Relaxed crystal structures

Li5Ca9(BO3)7F2 (P1), relaxed in r2SCAN:
{"group": "P1", "cell": {"a": 3.545, "b": 12.838, "c": 12.893, "alpha": 60.13, "beta": 88.16, "gamma": 87.98}, "sites": [["Li", "1a", 0, 0, 0], ["Li", "1a", 0.0287, 0.4483, 0.8851], ["Li", "1a", 0.0728, 0.6762, 0.4762], ["Li", "1a", 0.5239, 0.1156, 0.5112], ["Li", "1a", 0.9925, 0.5174, 0.1608], ["Ca", "1a", 0.0178, 0.8595, 0.7195], ["Ca", "1a", 0.054, 0.0942, 0.331], ["Ca", "1a", 0.4692, 0.5204, 0.3676], ["Ca", "1a", 0.4965, 0.7972, 0.9959], ["Ca", "1a", 0.4986, 0.2298, 0.8464], ["Ca", "1a", 0.5248, 0.3549, 0.1003], ["Ca", "1a", 0.5423, 0.62, 0.6964], ["Ca", "1a", 0.6026, 0.8839, 0.2699], ["Ca", "1a", 0.998, 0.2518, 0.5876], ["B", "1a", 0.017, 0.6125, 0.9266], ["B", "1a", 0.0239, 0.7279, 0.2136], ["B", "1a", 0.0416, 0.1377, 0.0947], ["B", "1a", 0.5005, 0.0283, 0.8013], ["B", "1a", 0.5107, 0.3177, 0.3358], ["B", "1a", 0.5579, 0.8502, 0.503], ["B", "1a", 1.0084, 0.4484, 0.623], ["O", "1a", 0.0131, 0.4943, 0.0185], ["O", "1a", 0.012, 0.7075, 0.9476], ["O", "1a", -0.002, 0.3314, 0.7155], ["O", "1a", 0.0257, 0.6332, 0.8104], ["O", "1a", 0.0417, 0.2296, 0.1219], ["O", "1a", 0.064, 0.5415, 0.6437], ["O", "1a", 0.0937, 0.0208, 0.1884], ["O", "1a", 0.1581, 0.7379, 0.3073], ["O", "1a", 0.4977, 0.011, 0.9161], ["O", "1a", 0.4925, 0.4306, 0.237], ["O", "1a", 0.5007, 0.9281, 0.7875], ["O", "1a", 0.5033, 0.1429, 0.7056], ["O", "1a", 0.5043, 0.3031, 0.4495], ["O", "1a", 0.53, 0.8313, 0.6176], ["O", "1a", 0.5351, 0.2175, 0.3229], ["O", "1a", 0.5655, 0.9631, 0.4041], ["O", "1a", 0.5787, 0.7524, 0.4849], ["O", "1a", 0.9534, 0.8293, 0.1056], ["O", "1a", 0.9617, 0.6161, 0.2295], ["O", "1a", 0.9667, 0.47, 0.5068], ["O", "1a", 0.9878, 0.1606, 0.981], ["F", "1a", 0.0251, 0.072, 0.5424], ["F", "1a", 0.5311, 0.4079, 0.8842]]}

Ca4BiO(BO3)3 (Cm), relaxed in r2SCAN:
{"group": "Cm", "cell": {"a": 8.173, "b": 16.065, "c": 3.558, "beta": 100.73}, "sites": [["Bi", "2a", 0, 0, 0], ["Ca", "4b", 0.1424, 0.3848, 0.3262], ["Ca", "4b", 0.2658, 0.1782, 0.6635], ["B", "2a", 0.3847, 0, 0.7037], ["B", "4b", 0.9454, 0.1977, 0.0793], ["O", "2a", 0.8215, 0, 0.4169], ["O", "4b", 0.4685, 0.9255, 0.7532], ["O", "2a", 0.2126, 0, 0.6025], ["O", "4b", 0.0839, 0.1468, 0.0886], ["O", "4b", 0.9599, 0.2728, 0.2664], ["O", "4b", 0.7922, 0.1745, 0.8779]]}

Ca6La6O3(BO3)8 (P-62m), relaxed in r2SCAN:
{"group": "P-62m", "cell": {"a": 8.809, "c": 8.658}, "sites": [["La", "6i", 0.3399, 0, 0.2547], ["Ca", "3g", 0.7073, 0, 0.5], ["Ca", "3f", 0.6526, 0, 0], ["B", "2e", 0, 0, 0.1795], ["B", "4h", "1/3", "2/3", 0.3227], ["B", "2c", "1/3", "2/3", 0], ["O", "3g", 0.2418, 0, 0.5], ["O", "6i", 0.8434, 0, 0.1824], ["O", "12l", 0.6675, 0.1779, 0.3171], ["O", "6j", 0.5049, 0.1811, 0]]}

BaCa(BO3)F (P-62m), relaxed in r2SCAN:
{"group": "P-62m", "cell": {"a": 9.103, "c": 4.305}, "sites": [["Ba", "3g", 0.7119, 0, 0.5], ["Ca", "3f", 0.3932, 0, 0], ["B", "1a", 0, 0, 0], ["B", "2c", "1/3", "2/3", 0], ["O", "3f", 0.1501, 0, 0], ["O", "6j", 0.6924, 0.1954, 0], ["F", "3g", 0.3942, 0, 0.5]]}

CaLaO(BO3) (P-62m), relaxed in r2SCAN:
{"group": "P-62m", "cell": {"a": 8.88, "c": 4.179}, "sites": [["La", "3g", 0.714, 0, 0.5], ["Ca", "3f", 0.3512, 0, 0], ["B", "1a", 0, 0, 0], ["B", "2c", "1/3", "2/3", 0], ["O", "3f", 0.8467, 0, 0], ["O", "6j", 0.6713, 0.1803, 0], ["O", "3g", 0.262, 0, 0.5]]}

CaLaO(BO3) (R32), relaxed in r2SCAN:
{"group": "R32", "cell": {"a": 8.932, "c": 12.222}, "sites": [["Ca", "9d", 0.3217, 0, 0], ["La", "9e", 0.717, 0, 0.5], ["B", "3a", 0, 0, 0], ["B", "6c", 0, 0, 0.298], ["O", "9d", 0.8454, 0, 0], ["O", "9e", 0.2384, 0, 0.5], ["O", "18f", 0.0058, 0.8487, 0.7007]]}

CaLaO(BO3) (R3), relaxed in r2SCAN:
{"group": "R3", "cell": {"a": 8.905, "c": 12.666}, "sites": [["Ca", "9b", 0.72, 0.0106, 0.5], ["O", "9b", 0.2264, -0.0073, 0.5084], ["La", "9b", 0.335, 0.0063, 0.0092], ["B", "3a", 0, 0, 0.0323], ["B", "3a", 0, 0, 0.2926], ["B", "3a", 0, 0, 0.73], ["O", "9b", 0.8432, -0.0043, 0.0305], ["O", "9b", 0.8452, 0.0017, 0.2945], ["O", "9b", 0.8446, -0.0017, 0.7277]]}

CaYO(BO3) (R32), relaxed in r2SCAN:
{"group": "R32", "cell": {"a": 8.676, "c": 12.033}, "sites": [["Ca", "9d", 0.7133, 0, 0], ["Y", "9e", 0.3265, 0, 0.5], ["B", "3b", 0, 0, 0.5], ["B", "6c", 0, 0, 0.2065], ["O", "9d", 0.2481, 0, 0], ["O", "9e", 0.8423, 0, 0.5], ["O", "18f", 0.0078, 0.846, 0.2044]]}

Ca2La2O(BO3)2F2 (P-62m), relaxed in r2SCAN:
{"group": "P-62m", "cell": {"a": 8.861, "c": 8.492}, "sites": [["La", "6i", 0.3354, 0, 0.2534], ["Ca", "3g", 0.7034, 0, 0.5], ["Ca", "3f", 0.6502, 0, 0], ["B", "2e", 0, 0, 0.1814], ["B", "4h", "1/3", "2/3", 0.3089], ["O", "3g", 0.2368, 0, 0.5], ["O", "6i", 0.8442, 0, 0.1844], ["O", "12l", 0.6651, 0.1771, 0.3068], ["F", "6j", 0.4612, 0.1634, 0]]}

CaYO(BO3) (R32), relaxed in r2SCAN:
{"group": "R32", "cell": {"a": 8.732, "c": 11.537}, "sites": [["Ca", "9d", 0.3222, 0, 0], ["Y", "9e", 0.7239, 0, 0.5], ["B", "3a", 0, 0, 0], ["B", "6c", 0, 0, 0.2859], ["O", "9d", 0.8417, 0, 0], ["O", "9e", 0.2181, 0, 0.5], ["O", "18f", 0.0016, 0.8428, 0.7127]]}

Ca3La2YO3(BO3)3 (P1), relaxed in r2SCAN:
{"group": "P1", "cell": {"a": 6.471, "b": 6.479, "c": 6.567, "alpha": 84.91, "beta": 86.03, "gamma": 86.76}, "sites": [["Y", "1a", 0.222, 0.778, 0.5], ["La", "1a", 0.494, 0.2284, 0.8074], ["La", "1a", 0.7781, 0.5147, 0.2329], ["Ca", "1a", 0.3196, 0.6959, 0.0072], ["Ca", "1a", -0.0008, 0.3289, 0.6922], ["Ca", "1a", 0.6777, 0.0091, 0.3503], ["B", "1a", 0.0032, 0.0163, 0.0284], ["B", "1a", 0.2852, 0.2989, 0.3184], ["B", "1a", 0.7059, 0.7204, 0.7166], ["O", "1a", 0.7245, 0.2828, 0.5201], ["O", "1a", 0.4924, 0.7492, 0.2786], ["O", "1a", 0.2629, 0.5188, 0.7425], ["O", "1a", 0.842, 0.1654, 0.0241], ["O", "1a", 0.0031, 0.8542, 0.1796], ["O", "1a", 0.1636, 0.0267, 0.8795], ["O", "1a", 0.7052, 0.561, 0.8698], ["O", "1a", 0.8668, 0.7334, 0.568], ["O", "1a", 0.5401, 0.8644, 0.7076], ["O", "1a", 0.4465, 0.3011, 0.1702], ["O", "1a", 0.1452, 0.4686, 0.3238], ["O", "1a", 0.2649, 0.1347, 0.4656]]}

Ca3La2YO3(BO3)3 (C2), relaxed in r2SCAN:
{"group": "C2", "cell": {"a": 9.561, "b": 8.916, "c": 6.531, "beta": 96.87}, "sites": [["Ca", "2a", 0, 0, 0], ["Ca", "4c", 0.1659, 0.624, 0.8302], ["La", "4c", 0.1415, 0.426, 0.2849], ["Y", "2b", 0, 0.1006, 0.5], ["B", "2b", 0, 0.7851, 0.5], ["B", "4c", 0.2039, 0.2845, 0.7977], ["O", "2a", 0, 0.5224, 0], ["O", "2b", 0, 0.6318, 0.5], ["O", "4c", 0.0885, 0.8666, 0.6408], ["O", "4c", 0.1183, 0.1615, 0.2515], ["O", "4c", 0.1208, 0.3641, 0.6479], ["O", "4c", 0.1962, 0.1298, 0.7876], ["O", "4c", 0.2143, 0.8558, 0.0456]]}

Ca6La6O3(BO3)7F3 (P-6), relaxed in r2SCAN:
{"group": "P-6", "cell": {"a": 8.834, "c": 8.577}, "sites": [["La", "6l", 0.3394, 0.0053, 0.2538], ["Ca", "3k", 0.7027, -0.0039, 0.5], ["Ca", "3j", 0.6441, -0.0106, 0], ["B", "2g", 0, 0, 0.1794], ["B", "2h", "1/3", "2/3", 0.3032], ["B", "2i", "2/3", "1/3", 0.3261], ["B", "1e", "2/3", "1/3", 0], ["O", "3k", 0.239, -0.0001, 0.5], ["O", "6l", 0.8444, 0.0012, 0.1824], ["O", "6l", 0.6651, 0.1772, 0.3203], ["O", "6l", 0.1775, 0.667, 0.3014], ["O", "3j", 0.5049, 0.183, 0], ["F", "3j", 0.1547, 0.4594, 0]]}

CaLaO(BO3) (P-62c), relaxed in PBE0:
{"group": "P-62c", "cell": {"a": 8.931, "c": 8.187}, "sites": [["Ca", "6g", 0.3176, 0, 0], ["La", "6h", 0.0477, 0.6553, 0.25], ["B", "2a", 0, 0, 0], ["B", "4f", "1/3", "2/3", 0.9522], ["O", "6g", 0.8457, 0, 0], ["O", "6h", 0.5776, 0.6732, 0.25], ["O", "12i", 0.1787, 0.665, 0.9545]]}

Ca6La6O3(BO3)8 (P-62m), relaxed in r2SCAN:
{"group": "P-62m", "cell": {"a": 8.896, "c": 8.469}, "sites": [["Ca", "6i", 0.3528, 0, 0.2577], ["La", "3g", 0.7165, 0, 0.5], ["La", "3f", 0.6535, 0, 0], ["B", "2e", 0, 0, 0.1924], ["B", "4h", "1/3", "2/3", 0.3094], ["B", "2c", "1/3", "2/3", 0], ["O", "3g", 0.2461, 0, 0.5], ["O", "6i", 0.8454, 0, 0.1936], ["O", "12l", 0.6666, 0.1786, 0.3041], ["O", "6j", 0.5079, 0.1799, 0]]}

Ca6La6O3(BO3)8 (Cm), relaxed in r2SCAN:
{"group": "Cm", "cell": {"a": 8.824, "b": 15.334, "c": 8.602, "beta": 88.72}, "sites": [["Ca", "2a", 0.35, 0, 0.245], ["La", "4b", 0.8447, 0.1742, 0.243], ["La", "2a", 0.3552, 0, 0.7663], ["Ca", "4b", 0.8307, 0.1682, 0.7595], ["La", "2a", 0.7225, 0, 0.5041], ["La", "4b", 0.1529, 0.1434, 0.512], ["Ca", "2a", 0.6637, 0, 0.0256], ["Ca", "4b", 0.184, 0.1751, -0.027], ["B", "2a", 0.0206, 0, 0.1836], ["B", "2a", -0.0021, 0, 0.81], ["B", "4b", 0.5157, 0.1641, 0.3233], ["B", "4b", 0.5021, 0.1697, 0.6943], ["B", "4b", 0.513, 0.1656, 0.0054], ["O", "2a", 0.2593, 0, 0.5102], ["O", "4b", 0.8853, 0.1245, 0.5], ["O", "2a", 0.8629, 0, 0.1953], ["O", "4b", 0.0965, 0.0787, 0.1827], ["O", "2a", 0.8421, 0, 0.8118], ["O", "4b", 0.0781, 0.0775, 0.8048], ["O", "4b", 0.5947, 0.0879, 0.3043], ["O", "4b", 0.5934, 0.2424, 0.3201], ["O", "4b", 0.3615, 0.1657, 0.3291], ["O", "4b", 0.5773, 0.0914, 0.683], ["O", "4b", 0.5805, 0.2458, 0.7008], ["O", "4b", 0.3462, 0.1684, 0.7135], ["O", "4b", 0.4283, 0.0896, 0.0067], ["O", "4b", 0.6703, 0.1618, -0.0005], ["O", "4b", 0.4409, 0.2459, 0.0087]]}
